Relaxed surfaces of InCu2S3 (Cc)

Miller indices refer to the conventional cell with roughly a = 11.4 Å, b = 6.6 Å, c = 7.3 Å, beta = 120.5°. A slab's termination, or an adsorbate's site, needn't be the most stable one. Unless it was free, the lattice is the bulk crystal's, which may come from another functional.

A (31-1) slab (12 Cu, 6 In and 18 S atoms), relaxed in RPBE with the first 12 atoms held:
36
Lattice="7.5296 0 0 -1.4141 10.003 0 0 0 22.4073" pbc="T T F"
S -0.175 4.238 10.544
S 5.037 0.763 10.586
Cu 1.711 2.887 10.606
Cu 3.738 6.354 10.655
In 5.843 9.532 10.713
S 1.73 7.515 10.8
S 3.387 4.212 11.628
Cu 0 6.236 11.716
In 5.588 2.947 11.777
S 5.479 7.315 11.837
Cu 1.965 9.601 11.833
S 1.475 0.93 11.863
S 2.804 9.311 7.04
S 0.596 5.833 7.149
S 6.067 2.61 7.372
Cu 4.484 8.082 7.771
Cu 0.347 1.494 7.851
In 2.579 4.651 7.936
S -1.111 9.234 8.237
Cu 4.549 1.223 8.282
S 2.396 2.258 8.432
Cu 6.525 4.582 8.383
In 1.153 8.018 8.362
S 4.604 5.955 8.482
S 2.955 9.23 13.928
S 0.588 5.687 13.965
Cu 0.736 1.263 14.127
Cu 4.858 7.861 14.075
S 6.25 2.487 14.179
In 2.863 4.472 14.154
In 0.83 8.116 14.488
Cu 4.318 1.387 14.594
Cu 6.187 4.703 14.671
S -1.172 9.247 15.179
S 2.429 2.305 15.293
S 4.482 5.947 15.328

A (31-1) slab with H added as an adsorbate (12 Cu, 1 H, 6 In and 18 S atoms), relaxed in RPBE with the first 24 atoms held:
37
Lattice="7.5296 0 0 -1.4141 10.003 0 0 0 22.4073" pbc="T T F"
S 4.482 5.947 5.829
S 2.429 2.305 5.864
S -1.172 9.247 5.979
Cu 6.187 4.703 6.486
Cu 4.318 1.387 6.563
In 0.83 8.116 6.669
Cu 0.736 1.263 7.03
S 6.25 2.487 6.978
In 2.863 4.472 7.004
Cu 4.858 7.861 7.082
S 0.588 5.687 7.192
S 2.955 9.23 7.23
S 1.475 0.93 9.294
S 5.479 7.315 9.321
Cu 1.965 9.601 9.324
In 5.588 2.947 9.381
Cu 0 6.236 9.441
S 3.387 4.212 9.529
S 1.73 7.515 10.358
In 5.843 9.532 10.444
Cu 3.738 6.354 10.502
S 5.037 0.763 10.572
Cu 1.711 2.887 10.551
S -0.175 4.238 10.613
S 2.451 2.251 12.707
S 4.613 5.969 12.67
Cu 4.47 1.076 12.847
Cu 6.565 4.713 12.755
In 1.167 7.987 12.807
S -1.103 9.185 12.918
In 2.592 4.649 13.189
Cu 0.482 1.405 13.304
Cu 4.472 8.087 13.409
S 6.125 2.552 13.666
S 0.626 5.814 14.058
S 2.78 9.261 14.199
H 6.054 2.614 15.023

A (31-1) slab with H added as an adsorbate (12 Cu, 1 H, 6 In and 18 S atoms), relaxed in RPBE with the first 24 atoms held:
37
Lattice="7.5296 0 0 -1.4141 10.003 0 0 0 22.4073" pbc="T T F"
S 4.482 5.947 5.829
S 2.429 2.305 5.864
S -1.172 9.247 5.979
Cu 6.187 4.703 6.486
Cu 4.318 1.387 6.563
In 0.83 8.116 6.669
Cu 0.736 1.263 7.03
S 6.25 2.487 6.978
In 2.863 4.472 7.004
Cu 4.858 7.861 7.082
S 0.588 5.687 7.192
S 2.955 9.23 7.23
S 1.475 0.93 9.294
S 5.479 7.315 9.321
Cu 1.965 9.601 9.324
In 5.588 2.947 9.381
Cu 0 6.236 9.441
S 3.387 4.212 9.529
S 1.73 7.515 10.358
In 5.843 9.532 10.444
Cu 3.738 6.354 10.502
S 5.037 0.763 10.572
Cu 1.711 2.887 10.551
S -0.175 4.238 10.613
Cu 6.685 5.156 12.555
S 2.422 2.197 12.717
S 4.585 5.99 12.68
In 1.169 7.984 12.799
Cu 4.514 1.047 12.893
S -1.097 9.18 12.901
In 2.618 4.577 13.259
Cu 0.446 1.412 13.424
Cu 4.483 8.113 13.428
H 6.059 3.366 13.521
S 0.669 5.824 14.097
S 6.059 2.192 14.234
S 2.764 9.213 14.231

A (31-1) slab with OH added as an adsorbate (12 Cu, 1 H, 6 In, 1 O and 18 S atoms), relaxed in RPBE with the first 24 atoms held:
38
Lattice="7.5296 0 0 -1.4141 10.003 0 0 0 22.4073" pbc="T T F"
S 4.482 5.947 5.829
S 2.429 2.305 5.864
S -1.172 9.247 5.979
Cu 6.187 4.703 6.486
Cu 4.318 1.387 6.563
In 0.83 8.116 6.669
Cu 0.736 1.263 7.03
S 6.25 2.487 6.978
In 2.863 4.472 7.004
Cu 4.858 7.861 7.082
S 0.588 5.687 7.192
S 2.955 9.23 7.23
S 1.475 0.93 9.294
S 5.479 7.315 9.321
Cu 1.965 9.601 9.324
In 5.588 2.947 9.381
Cu 0 6.236 9.441
S 3.387 4.212 9.529
S 1.73 7.515 10.358
In 5.843 9.532 10.444
Cu 3.738 6.354 10.502
S 5.037 0.763 10.572
Cu 1.711 2.887 10.551
S -0.175 4.238 10.613
S 2.406 2.379 12.691
S 4.511 5.898 12.653
Cu 6.497 4.625 12.758
In 1.175 7.923 12.821
Cu 4.458 1.248 12.855
S -1.076 9.227 12.91
Cu 0.417 1.492 13.26
Cu 4.538 8.031 13.351
S 6.092 2.578 13.664
In 2.74 4.574 14.026
S 0.552 5.81 14.015
S 2.855 9.291 14.044
H 4.178 3.746 15.944
O 3.334 4.231 15.933

A (31-1) slab with OH added as an adsorbate (12 Cu, 1 H, 6 In, 1 O and 18 S atoms), relaxed in RPBE with the first 24 atoms held:
38
Lattice="7.5296 0 0 -1.4141 10.003 0 0 0 22.4073" pbc="T T F"
S 2.804 9.311 5.79
S 0.596 5.833 5.899
S 6.067 2.61 6.122
Cu 4.484 8.082 6.521
Cu 0.347 1.494 6.601
In 2.579 4.651 6.686
Cu 4.549 1.223 7.032
S -1.111 9.234 6.987
Cu 6.525 4.582 7.133
In 1.153 8.018 7.112
S 2.396 2.258 7.182
S 4.604 5.955 7.232
S 5.037 0.763 9.336
S -0.175 4.238 9.294
Cu 1.711 2.887 9.356
Cu 3.738 6.354 9.405
S 1.73 7.515 9.55
In 5.843 9.532 9.463
S 3.387 4.212 10.378
In 5.588 2.947 10.527
Cu 0 6.236 10.466
S 1.475 0.93 10.613
S 5.479 7.315 10.587
Cu 1.965 9.601 10.583
S 0.585 5.775 12.687
S 2.852 9.161 12.664
Cu 4.824 7.886 12.788
Cu 0.768 1.24 12.85
S 6.261 2.481 12.93
In 2.781 4.505 12.888
Cu 4.345 1.32 13.291
Cu 6.234 4.711 13.384
S -1.174 9.239 13.781
S 2.47 2.291 13.983
S 4.493 5.926 14.008
In 0.969 8.01 14.021
O 1.493 7.564 15.926
H 2.419 7.269 15.965
